Relaxed surfaces of Ge18Cu3O32 (Cm)

Miller indices refer to the conventional cell with roughly a = 84.1 Å, b = 2.9 Å, c = 4.4 Å, beta = 90.8°. A slab's termination, or an adsorbate's site, needn't be the most stable one. Unless it was free, the lattice is the bulk crystal's, which may come from another functional.

A (100) slab (3 Cu, 18 Ge and 32 O atoms), relaxed in r2SCAN with the first 43 atoms held:
53
Lattice="2.8805 0 0 0 4.4052 0 0 0 53.779" pbc="T T F"
Ge 0 2.909 11.508
O 1.44 2.043 12.338
O 0 4.254 12.841
Ge 1.44 0.701 13.713
O 0 1.565 14.549
O 1.44 3.761 15.05
Ge 0 2.908 15.918
O 1.44 2.046 16.758
O 0 4.253 17.258
Ge 1.44 0.702 18.122
O 0 1.562 18.966
O 1.44 3.762 19.465
Ge 0 2.907 20.326
O 1.44 2.048 21.174
O 0 4.253 21.671
Ge 1.44 0.703 22.529
O 0 1.561 23.38
O 1.44 3.762 23.877
Ge 0 2.906 24.733
O 1.44 2.05 25.587
O 0 4.252 26.083
Ge 1.44 0.704 26.936
O 0 1.56 27.792
O 1.44 3.764 28.29
Ge 0 2.906 29.14
O 1.44 2.051 29.999
O 0 4.251 30.497
Ge 1.44 0.705 31.343
O 0 1.559 32.205
O 1.44 3.766 32.705
Ge 0 2.905 33.547
O 1.44 2.051 34.413
O 0 4.248 34.915
Ge 1.44 0.706 35.752
O 0 1.56 36.621
O 1.44 3.77 37.126
Ge 0 2.903 37.957
O 1.44 2.048 38.829
O 0 4.237 39.344
Ge 1.44 0.71 40.163
O 0 1.575 41.04
O 1.44 3.823 41.599
Ge 0 2.911 42.405
Ge 0 2.902 7.048
O 1.44 1.947 7.852
O 0 4.211 8.475
Ge 1.44 0.698 9.301
O 0 1.585 10.131
O 1.44 3.778 10.666
Cu 0 2.448 44.658
Cu 1.44 0.232 44.824
Cu 1.44 1.97 46.633
Ge 0 4.112 46.839
